Relaxed surfaces of LuTaPb2O6 (R3)

Miller indices refer to the conventional cell with roughly a = 5.8 Å, c = 14.5 Å. A slab's termination, or an adsorbate's site, needn't be the most stable one. Unless it was free, the lattice is the bulk crystal's, which may come from another functional.

A (01-12) slab (6 Lu, 36 O, 12 Pb and 6 Ta atoms), relaxed in r2SCAN with the first 24 atoms held:
60
Lattice="8.3089 0 0 0.0319 8.3088 0 0 0 27.7032" pbc="T T F"
O 8.131 0.176 11.774
O 3.993 4.33 11.774
O 0.221 3.9 11.985
O 4.392 8.054 11.985
Pb 2.373 2.364 12.092
Pb 6.577 2.414 12.141
Pb 6.544 6.519 12.092
Pb 2.439 6.568 12.141
O 2.264 0.212 13.628
O 6.435 4.367 13.628
O 4.345 2.053 13.705
O 0.207 6.207 13.705
Ta 4.289 0.134 14.009
Lu 0.153 0.152 14.027
Ta 0.151 4.289 14.009
Lu 4.323 4.307 14.027
O 8.071 2.265 14.089
O 2.07 3.985 14.059
O 3.932 6.42 14.089
O 6.24 8.14 14.059
O 3.993 0.192 15.929
O 8.163 4.346 15.929
O 4.392 3.915 16.14
O 0.253 8.07 16.14
O 3.694 0.354 7.74
Pb 2.286 6.958 7.748
Pb 2.593 2.328 7.847
O 4.395 3.722 7.885
O 0.313 8.103 7.889
Pb 6.281 2.435 8.018
Pb 6.577 6.768 8.054
O 6.381 0.391 9.347
O 2.295 4.591 9.495
O 4.605 6.23 9.514
O 0.332 2.104 9.599
O 6.292 3.903 9.748
Ta 0.176 0.221 9.844
Ta 4.198 4.361 9.817
O 7.936 6.416 9.823
Lu 4.258 0.174 9.911
O 3.803 2.277 9.934
O 2.065 8.026 9.942
Lu 0.196 4.314 10.006
Pb 6.711 6.612 16.362
Pb 6.557 2.109 16.478
Pb 2.085 6.538 16.488
Pb 2.192 2.092 16.616
O 6.431 0.115 17.92
O 0.126 2.034 17.913
Ta 4.307 4.181 17.938
O 2.27 4.175 18.006
O 2.083 0.002 18.109
Lu 4.27 0.04 18.115
Lu 0.092 4.248 18.124
O 4.269 6.119 18.097
O 4.087 2.198 18.233
O 6.212 3.998 18.241
O 0.042 6.376 18.158
Ta 0.108 0.069 18.515
O 0.021 0.186 20.242

A (01-12) slab (3 Lu, 18 O, 6 Pb and 3 Ta atoms), relaxed in r2SCAN with the first 10 atoms held:
30
Lattice="5.864 0 0 0 5.8866 0 0 0 25.863" pbc="T T F"
O 5.614 5.885 11.774
O 3.257 2.909 11.985
Pb 2.932 0.477 12.141
Pb 0 3.35 12.092
O 1.448 1.754 13.628
O 1.612 4.527 13.705
Lu 0 0.216 14.027
Ta 2.932 3.133 14.009
O 4.091 1.43 14.089
O 4.501 4.279 14.059
O 2.317 2.758 7.807
Pb 2.692 0.537 7.865
Pb 0.165 3.405 7.912
O 0.48 5.818 7.949
O 4.786 1.794 9.631
O 4.23 4.905 9.587
Ta 5.808 0.184 9.807
Lu 2.942 3.179 9.807
O 1.002 4.168 10.041
O 1.764 1.114 10.08
Pb 3.022 0.433 16.043
O 2.742 2.925 16.027
O 0.308 0.152 16.155
Pb 5.579 3.221 16.358
O 4.392 1.531 17.896
O 4.417 4.632 17.884
Ta 0.047 0.182 17.975
Lu 2.78 3.144 18.124
O 1.278 1.559 18.396
O 1.231 4.617 18.379

A (02-21) slab (5 Lu, 30 O, 10 Pb and 5 Ta atoms), relaxed in r2SCAN with the first 17 atoms held:
50
Lattice="5.864 0 0 -2.932 9.7787 0 0 0 27.6233" pbc="T T F"
Lu 0 9.105 11.818
O 1.612 7.543 12.196
O -0.25 2.622 12.372
Pb 2.932 3.211 12.501
O -1.363 7.468 12.622
Ta 2.932 6.41 13.063
O 1.448 4.999 13.304
Pb 0 0.463 13.736
O 3.257 0.018 13.827
O 4.091 4.902 13.859
Lu 0 3.776 14.319
O 1.612 2.214 14.697
O 2.682 7.072 14.873
Pb 0 7.661 15.002
O 4.501 2.139 15.123
Ta 2.932 1.081 15.564
O -1.484 9.449 15.805
O 0.133 8.634 7.459
O -1.56 5.981 8.141
Pb 2.932 0.964 8.416
Ta -0.069 7.041 8.388
O 1.402 5.945 8.627
O 0.684 0.915 8.959
Lu 3.026 4.691 9.345
O 4.585 3.162 9.703
Pb 2.918 8.707 9.94
O -0.354 7.772 10.073
O 1.552 3.218 10.197
O 4.196 0.52 10.463
Ta 0.064 2.087 10.46
O 3.276 5.367 11.298
O 1.024 0.379 11.455
Pb -0.015 5.685 11.461
Pb 3.179 4.911 16.239
O -0.134 4.308 16.423
O 1.167 9.427 16.516
Lu 2.986 8.168 16.817
O -1.262 6.664 16.973
O 2.595 1.994 17.269
Pb -0.01 2.195 17.511
O 1.598 6.443 17.499
Ta 0.046 5.546 18.115
O 3.999 4.653 18.611
O 0.93 3.972 18.899
O 2.934 8.561 18.923
Pb 0.781 9.329 18.991
Lu 2.893 3.018 19.082
O 4.354 1.61 19.487
O -0.307 6.628 19.624
Pb 3.356 6.648 19.961

A (01-15) slab (10 Lu, 60 O, 20 Pb and 10 Ta atoms), relaxed in r2SCAN with the first 34 atoms held:
100
Lattice="10.1698 0 0 -3.3812 11.23 0 0 0 27.7966" pbc="T T F"
Pb 5.346 1.61 11.848
Pb 3.656 7.225 11.848
Lu 1.841 0.554 12.261
Lu 0.151 6.169 12.261
O 7.599 2.549 12.643
O 2.064 5.234 12.557
O 5.909 8.164 12.643
O 0.373 10.849 12.557
O 2.357 2.561 12.835
O 0.666 8.176 12.835
Pb 7.091 5.197 13.179
Pb 5.4 10.812 13.179
Ta 3.53 4.125 13.49
Ta 1.84 9.74 13.49
O 6.172 0.174 13.81
O 4.481 5.789 13.81
O 4.954 2.915 14.024
O 3.264 8.53 14.024
O -0.816 5.539 14.075
O -2.506 11.154 14.075
Pb 0.275 3.145 14.36
Pb -1.416 8.76 14.36
Lu 6.939 2.089 14.772
Lu 5.249 7.704 14.772
O 8.852 1.153 15.068
O 7.162 6.768 15.068
O 2.528 4.084 15.154
O 0.837 9.699 15.154
O 7.455 4.096 15.347
O 5.764 9.711 15.347
Pb 3.709 1.117 15.69
Pb 2.019 6.732 15.69
Ta 0.149 0.045 16.001
Ta -1.541 5.66 16.001
O 2.772 0.838 7.289
O 0.769 6.498 7.461
O 6.523 5.518 8.018
Pb 5.777 7.606 7.988
Pb 7.224 2.3 8.261
Ta 3.756 1.1 8.725
Ta 2.022 6.755 8.714
O 3.009 8.351 8.679
O 4.776 2.699 8.775
Pb -1.536 5.852 8.834
O 3.256 5.353 8.952
O 1.603 10.956 9.023
O 7.732 7.952 9.133
O 9.426 2.404 9.175
Pb 0.234 0.273 9.302
Lu 5.267 4.709 9.616
Lu 3.502 10.15 9.814
O 7.229 3.717 10.085
O 5.594 9.533 10.056
O 7.385 1.008 10.178
O 2.5 1.052 10.171
O 1.004 6.734 10.293
O 5.582 6.789 10.327
Pb 2.011 3.743 10.656
Pb 0.119 9.231 10.691
Ta 8.685 2.636 10.983
Ta 6.914 8.219 10.952
O -2.161 9.805 11.383
O -0.185 1.218 11.528
O -0.449 4.116 11.521
O 4.291 4.028 11.571
O -1.868 6.991 11.627
O 2.636 9.622 11.616
O 1.225 1.642 16.255
O -0.589 7.295 16.349
Pb 5.297 4.861 16.577
O 4.313 7.039 16.559
Pb 3.687 10.015 16.571
O 6.195 1.44 16.696
O -1.884 10.018 16.746
O -0.189 4.412 16.755
Lu 1.937 3.603 17.337
O 2.115 8.293 17.432
Lu 0.242 9.273 17.361
O 9.165 0.084 17.541
O 3.823 2.623 17.512
O 7.445 5.598 17.577
O 2.439 5.638 17.93
O 4.098 0.076 18.088
Ta 5.396 1.572 18.35
Pb 7.413 8.656 18.537
Pb 9.071 3.048 18.597
Ta 3.512 7.227 18.649
O 4.417 9.028 18.651
O 1.054 2.642 19.068
O 5.879 3.286 19.055
O -0.633 8.395 19.089
O 5.068 6.358 19.291
Lu 5.068 10.813 19.407
O 6.62 0.654 19.451
Lu 6.744 5.093 19.493
Pb 0.406 6.425 19.597
Pb 2.002 0.813 19.861
O -3.041 10.616 19.927
O 8.72 4.71 20.039
O 2.478 7.386 20.135

A (01-12) slab (9 Lu, 54 O, 18 Pb and 9 Ta atoms), relaxed in r2SCAN with the first 36 atoms held:
90
Lattice="8.3089 0 0 -4.1066 12.4633 0 0 0 27.7032" pbc="T T F"
O 8.131 0.176 11.774
O 3.993 4.33 11.774
O -0.145 8.484 11.774
O 0.221 3.9 11.985
O 4.392 8.054 11.985
O 0.253 12.208 11.985
Pb 2.373 2.364 12.092
Pb 6.577 2.414 12.141
Pb -1.765 6.519 12.092
Pb 2.439 6.568 12.141
Pb -1.7 10.723 12.141
Pb 2.405 10.673 12.092
O 2.264 0.212 13.628
O 6.435 4.367 13.628
O 2.296 8.521 13.628
O 4.345 2.053 13.705
O 0.207 6.207 13.705
O 4.377 10.362 13.705
Ta 4.289 0.134 14.009
Lu 0.153 0.152 14.027
Ta 0.151 4.289 14.009
Lu 4.323 4.307 14.027
Ta 4.321 8.443 14.009
Lu 0.185 8.461 14.027
O -0.238 2.265 14.089
O 2.07 3.985 14.059
O 3.932 6.42 14.089
O -2.069 8.14 14.059
O -0.206 10.574 14.089
O 2.101 12.294 14.059
O 3.993 0.192 15.929
O -0.145 4.346 15.929
O 4.025 8.5 15.929
O 4.392 3.915 16.14
O 0.253 8.07 16.14
O -3.885 12.224 16.14
O 3.669 0.367 7.771
Pb 2.279 6.903 7.798
O 3.673 8.63 7.771
Pb 2.635 10.648 7.828
Pb -1.801 11.046 7.796
Pb 2.556 2.298 7.863
O 4.41 3.655 7.939
O 0.33 8.082 7.906
O -3.828 12.141 7.896
Pb 6.353 2.389 8.037
Pb -1.729 6.749 8.095
O -1.857 8.581 9.45
O 6.409 0.576 9.46
O 2.302 4.595 9.515
O 4.605 6.21 9.542
O 0.42 2.075 9.567
O 0.42 10.385 9.627
Ta 0.129 0.182 9.828
O 6.297 3.849 9.809
Ta 4.207 4.335 9.804
Ta 0.194 8.526 9.829
Lu 4.309 0.172 9.871
O -0.35 6.348 9.852
Lu 4.307 8.518 9.868
O 3.697 10.623 9.927
O 3.725 2.258 10.014
Lu 0.209 4.278 9.984
O 2.067 7.96 9.999
O -2.091 12.113 9.974
Pb 2.533 6.262 16.246
Pb 2.53 2.481 16.279
Pb -1.726 10.489 16.295
Pb 6.254 2.381 16.431
Pb -2.013 6.174 16.524
Pb 2.237 10.603 16.49
O 4.28 6.23 17.84
O 0.135 10.33 17.832
Ta 0.149 0.061 17.944
O 6.378 0.062 17.911
O 2.29 4.28 17.86
Ta 0.159 8.254 17.944
O -1.859 8.461 17.98
Lu 4.202 0.119 18.089
O 0.05 1.997 18.109
Lu 0.142 4.208 18.084
O 6.245 4.223 18.06
Lu 4.259 8.465 18.08
O 4.189 2.241 18.164
O -0.062 6.384 18.301
O 2.043 8.337 18.274
O 4.064 10.592 18.288
O -2.081 12.369 18.262
Ta 4.255 4.233 18.473
O 4.162 4.393 20.2
